Relaxed surfaces of OCs2 (Fm-3m)

Miller indices refer to the conventional cell with roughly a = 7.2 Å. A slab's termination, or an adsorbate's site, needn't be the most stable one. Unless it was free, the lattice is the bulk crystal's, which may come from another functional.

A (210) slab (20 Cs and 10 O atoms), relaxed in r2SCAN with the first 14 atoms held:
30
Lattice="7.1871 0 0 -3.5936 8.0355 0 0 0 32.4509" pbc="T T F"
Cs -1.797 4.018 13.011
Cs 1.797 4.018 13.011
O 0 1.607 13.815
Cs -1.797 7.232 14.618
Cs 1.797 7.232 14.618
O 3.594 4.821 15.422
Cs 1.797 2.411 16.225
Cs 5.39 2.411 16.225
O 3.594 0 17.029
Cs -1.797 5.625 17.833
Cs 1.797 5.625 17.833
O 0 3.214 18.636
Cs 1.797 0.804 19.44
Cs 5.39 0.804 19.44
Cs 0.11 1.071 7.764
Cs 2.654 4.862 9.252
O -3.12 7.315 9.315
Cs -1.028 5.542 9.877
O 3.891 3.187 10.791
Cs 5.6 0.625 11.316
Cs 2.043 0.821 11.375
O 0.048 6.522 12.217
O 3.545 6.335 20.233
Cs 5.144 4 21.076
Cs 1.587 4.197 21.135
O 3.296 1.634 21.66
Cs -2.566 7.314 22.574
O -0.473 5.541 23.136
Cs 0.939 7.994 23.199
Cs -0.11 3.751 24.687

A (210) slab (20 Cs and 10 O atoms), relaxed in r2SCAN with the first 12 atoms held:
30
Lattice="7.1871 0 0 -3.5936 8.0355 0 0 0 31.6474" pbc="T T F"
O 0 1.607 13.011
Cs -1.797 7.232 13.815
Cs 1.797 7.232 13.815
O 3.594 4.821 14.618
Cs 1.797 2.411 15.422
Cs 5.39 2.411 15.422
O 3.594 0 16.225
Cs -1.797 5.625 17.029
Cs 1.797 5.625 17.029
O 0 3.214 17.833
Cs 1.797 0.804 18.636
Cs 5.39 0.804 18.636
Cs -1.849 5.095 8.771
Cs 1.849 5.095 8.771
O 3.594 6.995 9.152
O 3.594 3.288 10.056
Cs 1.811 0.641 10.405
Cs 5.376 0.641 10.405
O 0 6.409 11.681
Cs 1.796 3.995 12.181
Cs 5.392 3.995 12.181
O 3.594 6.746 19.782
Cs -1.805 4.078 20.206
Cs 1.805 4.078 20.206
O 3.594 1.946 21.798
Cs -1.748 7.309 22.075
Cs 1.748 7.309 22.075
O 0 4.842 22.256
Cs 1.804 3.145 23.664
Cs 5.383 3.145 23.664

A (331) slab (20 Cs and 10 O atoms), relaxed in r2SCAN with the first 12 atoms held:
30
Lattice="5.0821 0 0 2.541 11.0761 0 0 0 32.044" pbc="T T F"
Cs 2.541 2.915 13.137
O 5.082 1.166 13.549
Cs 5.082 10.493 13.961
Cs 5.082 6.995 14.785
O 2.541 5.247 15.198
Cs 5.082 3.498 15.61
Cs 0 0 16.434
O 5.082 9.327 16.846
Cs 2.541 7.578 17.259
Cs 2.541 4.081 18.083
O 5.082 2.332 18.495
Cs 2.541 0.583 18.907
Cs 2.541 3.644 7.775
Cs 2.541 0.033 8.327
O 5.082 1.312 8.728
Cs 5.082 6.941 9.572
O 2.541 4.996 9.954
Cs 5.082 3.293 10.531
Cs 2.541 10.454 11.279
O 5.082 8.422 11.833
Cs 2.541 6.729 12.217
Cs 5.082 7.845 19.827
O 2.541 6.151 20.211
Cs 5.082 4.12 20.765
Cs 5.082 0.205 21.513
O 5.082 9.578 22.09
Cs 2.541 7.633 22.472
O 5.082 2.186 23.316
Cs 2.541 3.465 23.717
Cs 5.082 10.93 24.269

A (111) slab (8 Cs and 4 O atoms), relaxed in r2SCAN:
12
Lattice="5.0821 0 0 -2.541 4.4012 0 0 0 30.9032" pbc="T T F"
Cs 2.541 1.467 8.085
O 0 0 9.284
Cs 0 2.934 10.276
Cs 0 0 12.352
O 0 2.934 13.387
Cs 2.541 1.467 14.423
Cs 0 2.934 16.48
O 2.541 1.467 17.516
Cs 0 0 18.552
Cs 2.541 1.467 20.627
O 0 0 21.619
Cs 0 2.934 22.818
